Relaxed structures: Pnma PrScO3(001) on Fd-3m Si(100)

2 cells of PrScO3(001) on 6 of Si(100), with [010] along [011]; the film is strained by −0.8% and −4.4% in the plane and +2.2% along its normal. The learned potential PET-MAD placed the film on the substrate, for up to three pairs of terminations. DFT then relaxed up to 6 Å on each side of the interface, with the rest of the substrate held and the rest of the film rigid, and the same atoms of each slab alone.

The interface (12 H, 84 O, 28 Pr, 28 Sc and 102 Si atoms), relaxed in r2SCAN+rVV10:
254
Lattice="7.6806 0 0 0 11.5209 0 0 0 57.6" pbc="T T F"
H 1.923 1.66 6.94
H 5.763 1.66 6.94
H 1.923 5.5 6.94
H 5.763 5.5 6.94
H 1.923 9.34 6.94
H 5.763 9.34 6.94
H 1.915 3.691 8.09
H 5.755 3.691 8.09
H 1.915 7.531 8.09
H 5.755 7.531 8.09
H 1.915 11.371 8.09
H 5.755 11.371 8.09
Si 1.92 2.223 8.313
Si 5.76 2.223 8.313
Si 1.92 6.063 8.313
Si 5.76 6.063 8.313
Si 1.92 9.904 8.313
Si 5.76 9.904 8.313
Si 3.839 1.896 9.604
Si 7.679 1.896 9.604
Si 3.839 5.736 9.604
Si 7.679 5.736 9.604
Si 3.839 9.576 9.604
Si 7.679 9.576 9.604
Si 0 3.818 10.961
Si 3.841 3.818 10.961
Si 0 7.658 10.961
Si 3.841 7.658 10.961
Si 0 11.498 10.961
Si 3.841 11.498 10.961
Si 1.92 0.002 12.317
Si 5.76 0.002 12.317
Si 1.92 3.842 12.317
Si 5.76 3.842 12.317
Si 1.92 7.683 12.317
Si 5.76 7.683 12.317
Si 1.92 1.92 13.672
Si 5.76 1.92 13.672
Si 1.92 5.76 13.672
Si 5.76 5.76 13.672
Si 1.92 9.601 13.672
Si 5.76 9.601 13.672
Si 0 1.92 15.029
Si 3.84 1.92 15.029
Si 0 5.76 15.029
Si 3.84 5.76 15.029
Si 0 9.601 15.029
Si 3.84 9.601 15.029
Si 0 0 16.387
Si 3.84 0 16.387
Si 0 3.84 16.387
Si 3.84 3.84 16.387
Si 0 7.681 16.387
Si 3.84 7.681 16.387
Si 1.92 0 17.745
Si 5.76 0 17.745
Si 1.92 3.84 17.745
Si 5.76 3.84 17.745
Si 1.92 7.681 17.745
Si 5.76 7.681 17.745
Si 1.92 1.92 19.103
Si 5.76 1.92 19.103
Si 1.92 5.76 19.103
Si 5.76 5.76 19.103
Si 1.92 9.601 19.103
Si 5.76 9.601 19.103
Si 0 1.92 20.46
Si 3.84 1.92 20.46
Si 0 5.76 20.46
Si 3.84 5.76 20.46
Si 0 9.601 20.46
Si 3.84 9.601 20.46
Si 0 0 21.818
Si 3.84 0 21.818
Si 0 3.84 21.818
Si 3.84 3.84 21.818
Si 0 7.681 21.818
Si 3.84 7.681 21.818
Si 1.92 0 23.176
Si 5.76 0 23.176
Si 1.92 3.84 23.176
Si 5.76 3.84 23.176
Si 1.92 7.681 23.176
Si 5.76 7.681 23.176
Si 1.92 1.92 24.534
Si 5.76 1.92 24.534
Si 1.92 5.76 24.534
Si 5.76 5.76 24.534
Si 1.92 9.601 24.534
Si 5.76 9.601 24.534
Si 0 9.501 25.846
Si 3.84 9.65 25.84
Si 3.84 1.997 25.883
Si 3.84 5.674 25.908
Si 0 1.942 25.951
Si 0 5.744 25.968
Si 3.84 7.696 27.077
Si 7.679 11.409 27.121
Si 3.84 0.07 27.155
Si 3.841 3.8 27.434
Si 0 3.853 27.441
Si -0.001 7.691 27.352
Si 1.912 11.413 28.466
Si 5.767 11.414 28.469
Si 2.049 7.768 28.566
Si 5.63 7.768 28.566
Si 1.941 3.779 28.886
Si 5.74 3.78 28.887
Si 1.204 1.624 29.796
Si 6.475 1.626 29.799
Si 2.606 5.872 29.813
Si 5.072 5.873 29.813
Si 2.614 9.661 29.896
Si 5.065 9.66 29.898
O 1.817 1.129 31.356
O 5.863 1.131 31.36
O 2.056 6.311 31.392
O 5.62 6.316 31.393
Pr 7.679 10.874 31.768
O 7.677 8.418 31.935
O 7.677 3.444 31.954
Pr 3.842 11.401 32.237
Sc 1.95 8.383 32.381
Sc 5.724 8.388 32.389
Sc 1.795 2.8 32.554
Sc 5.882 2.798 32.565
Pr 7.677 5.798 32.558
Pr 3.84 5.481 32.745
O 3.839 2.991 32.817
O 3.836 8.138 32.99
O 1.645 10.198 33.489
O 6.031 10.204 33.486
O 1.675 4.502 33.76
O 6.003 4.507 33.759
O 1.485 7.326 34.137
O 1.602 1.754 34.239
O 6.181 7.331 34.152
O 6.065 1.758 34.258
O 3.838 0.165 34.598
O 3.838 5.906 34.956
Pr 7.677 8.839 35.227
Sc 1.907 11.456 35.216
Sc 5.765 11.451 35.233
Pr 3.834 2.549 35.34
Pr 0 3.08 35.344
Sc 1.897 5.696 35.406
Sc 5.776 5.688 35.42
Pr 3.836 8.296 35.364
O 7.679 11.231 35.865
O 7.679 5.436 35.981
O 5.34 3.983 36.548
O 5.369 9.739 36.451
O 2.319 9.771 36.474
O 2.337 4.011 36.567
O 2.312 1.14 37
O 5.348 1.093 37.033
O 2.312 6.901 37
O 5.348 6.854 37.033
O 0.001 2.603 37.574
O 0.001 8.363 37.574
Pr 3.825 5.439 38.141
Pr 3.825 11.2 38.141
Pr 0.025 0.188 38.243
Sc 1.927 2.813 38.192
Sc 5.767 2.813 38.191
Pr 0.025 5.948 38.243
Sc 1.927 8.573 38.192
Sc 5.767 8.573 38.191
O 3.851 3.016 38.808
O 3.851 8.777 38.808
O 1.537 4.484 39.386
O 6.18 4.536 39.352
O 1.537 10.244 39.386
O 6.18 10.297 39.352
O 1.541 1.604 39.863
O 6.183 1.653 39.895
O 1.541 7.364 39.863
O 6.183 7.413 39.895
O 3.851 0.132 40.44
O 3.851 5.892 40.44
Pr 0.027 3.067 41.007
Pr 0.027 8.828 41.007
Pr 3.828 2.558 41.107
Sc 1.925 5.694 41.057
Sc 5.766 5.694 41.058
Pr 3.828 8.319 41.107
Sc 1.925 11.454 41.057
Sc 5.766 11.454 41.058
O 7.68 5.484 41.675
O 7.68 11.244 41.675
O 2.313 4.02 42.249
O 5.354 3.97 42.214
O 5.354 9.73 42.214
O 2.313 9.781 42.249
O 2.312 1.14 42.732
O 2.312 6.901 42.732
O 5.348 1.093 42.765
O 5.348 6.854 42.765
O 0.001 2.603 43.306
O 0.001 8.363 43.306
Sc 1.927 2.813 43.924
Sc 5.767 2.813 43.923
Pr 3.825 5.439 43.873
Sc 1.927 8.573 43.924
Sc 5.767 8.573 43.923
Pr 3.825 11.2 43.873
Pr 0.025 0.188 43.975
Pr 0.025 5.948 43.975
O 3.851 3.016 44.54
O 3.851 8.777 44.54
O 1.537 4.484 45.118
O 6.18 4.536 45.084
O 1.537 10.244 45.118
O 6.18 10.297 45.084
O 1.508 1.612 45.592
O 6.196 1.645 45.611
O 1.508 7.373 45.592
O 6.196 7.406 45.611
O 3.853 0.143 46.198
O 3.853 5.904 46.198
Pr 3.854 2.567 46.824
Pr 0.018 3.028 46.814
Sc 1.941 5.71 46.814
Sc 5.769 5.715 46.802
Pr 3.854 8.327 46.824
Pr 0.018 8.788 46.814
Sc 1.941 11.47 46.814
Sc 5.769 11.476 46.802
O 0.013 5.431 47.397
O 0.013 11.191 47.397
O 5.449 3.947 47.908
O 2.279 3.962 47.934
O 2.279 9.722 47.934
O 5.449 9.708 47.908
O 2.225 1.232 48.441
O 5.476 1.224 48.445
O 2.225 6.992 48.441
O 5.476 6.985 48.445
O 0.012 2.607 49.645
O 0.012 8.367 49.645
Pr 0.008 0.157 49.679
Sc 2.017 3.09 49.698
Sc 5.687 3.088 49.685
Pr 0.008 5.918 49.679
Sc 5.687 8.848 49.685
Sc 2.017 8.851 49.698
Pr 3.848 0.167 49.907
Pr 3.848 5.927 49.907
O 3.853 2.481 50.383
O 3.853 8.242 50.383
O 1.857 4.886 50.583
O 5.839 4.881 50.573
O 1.857 10.646 50.583
O 5.839 10.642 50.573

The strained slab of Pnma PrScO3(001) alone (84 O, 28 Pr and 28 Sc atoms), relaxed in r2SCAN+rVV10:
140
Lattice="7.6806 0 0 0 11.5209 0 0 0 33.6" pbc="T T F"
O 1.995 0.692 7.321
O 5.689 0.697 7.331
O 1.994 6.452 7.321
O 5.69 6.457 7.331
O 7.677 3.098 7.482
O 7.677 8.861 7.482
Pr 0.001 5.385 7.947
Pr 0.001 11.148 7.949
Sc 1.83 2.488 8.185
Sc 5.845 2.492 8.198
Pr 3.842 5.387 8.225
Sc 1.829 8.249 8.186
Sc 5.846 8.253 8.199
Pr 3.842 11.146 8.226
O 3.838 2.972 8.298
O 3.838 8.731 8.299
O 1.62 4.358 9.439
O 6.059 4.367 9.435
O 1.621 10.119 9.439
O 6.058 10.127 9.436
O 1.554 1.651 9.957
O 6.094 1.663 9.982
O 1.554 7.412 9.958
O 6.094 7.424 9.982
O 3.835 0.178 10.447
O 3.835 5.938 10.447
Pr 7.675 3.072 11.039
Pr 7.675 8.832 11.04
Pr 3.831 2.556 11.055
Sc 1.904 5.663 11.056
Sc 5.763 5.658 11.071
Pr 3.831 8.316 11.055
Sc 1.904 11.423 11.056
Sc 5.763 11.419 11.072
O 7.676 5.446 11.672
O 7.676 11.206 11.672
O 2.35 3.993 12.269
O 5.323 3.965 12.251
O 5.323 9.725 12.251
O 2.35 9.754 12.27
O 2.31 1.112 12.74
O 2.31 6.872 12.74
O 5.346 1.065 12.774
O 5.346 6.826 12.774
O 7.679 2.574 13.314
O 7.679 8.335 13.314
Sc 1.925 2.784 13.932
Sc 5.765 2.785 13.931
Pr 3.823 5.411 13.881
Sc 1.925 8.545 13.932
Sc 5.765 8.545 13.931
Pr 3.823 11.171 13.881
Pr 0.023 0.159 13.983
Pr 0.023 5.92 13.983
O 3.849 2.988 14.548
O 3.849 8.748 14.548
O 1.535 4.455 15.126
O 6.178 4.508 15.092
O 1.535 10.216 15.126
O 6.178 10.268 15.092
O 1.539 1.575 15.604
O 6.181 1.625 15.635
O 1.539 7.336 15.604
O 6.181 7.385 15.635
O 3.849 0.103 16.181
O 3.849 5.864 16.181
Pr 0.025 3.039 16.747
Pr 0.025 8.799 16.747
Pr 3.825 2.53 16.848
Sc 1.923 5.665 16.797
Sc 5.764 5.665 16.798
Pr 3.825 8.29 16.848
Sc 1.923 11.426 16.797
Sc 5.764 11.426 16.798
O 7.678 5.455 17.415
O 7.678 11.216 17.415
O 5.352 3.942 17.954
O 2.311 3.992 17.989
O 5.352 9.702 17.954
O 2.311 9.752 17.989
O 2.31 1.112 18.472
O 5.346 1.065 18.506
O 5.346 6.826 18.506
O 2.31 6.872 18.472
O 7.679 2.574 19.046
O 7.679 8.335 19.046
Pr 3.823 5.411 19.613
Pr 3.823 11.171 19.613
Pr 0.023 0.159 19.715
Sc 1.925 2.784 19.664
Sc 5.765 2.785 19.663
Pr 0.023 5.92 19.715
Sc 1.925 8.545 19.664
Sc 5.765 8.545 19.663
O 3.849 2.988 20.28
O 3.849 8.748 20.28
O 6.178 4.508 20.825
O 6.178 10.268 20.825
O 1.535 4.455 20.858
O 1.535 10.216 20.858
O 1.506 1.584 21.332
O 1.506 7.344 21.332
O 6.194 1.617 21.352
O 6.194 7.377 21.352
O 3.851 0.115 21.938
O 3.851 5.875 21.938
Sc 5.767 5.687 22.542
Sc 5.767 11.447 22.542
Pr 3.852 2.538 22.564
Pr 0.016 2.999 22.555
Sc 1.939 5.681 22.554
Pr 3.852 8.299 22.564
Pr 0.016 8.76 22.555
Sc 1.939 11.442 22.554
O 0.011 5.402 23.137
O 0.011 11.163 23.137
O 5.447 3.919 23.649
O 5.447 9.679 23.649
O 2.277 3.933 23.675
O 2.277 9.694 23.675
O 2.223 1.203 24.181
O 5.474 1.196 24.185
O 2.223 6.964 24.181
O 5.474 6.957 24.185
Pr 0.006 0.129 25.419
O 0.01 2.579 25.386
Sc 2.015 3.062 25.439
Sc 5.685 3.059 25.426
Pr 0.006 5.889 25.419
O 0.01 8.339 25.386
Sc 2.015 8.822 25.439
Sc 5.685 8.82 25.426
Pr 3.846 0.138 25.647
Pr 3.846 5.899 25.647
O 3.851 2.453 26.123
O 3.851 8.213 26.123
O 1.855 4.857 26.323
O 5.837 4.853 26.313
O 1.855 10.618 26.323
O 5.837 10.613 26.313
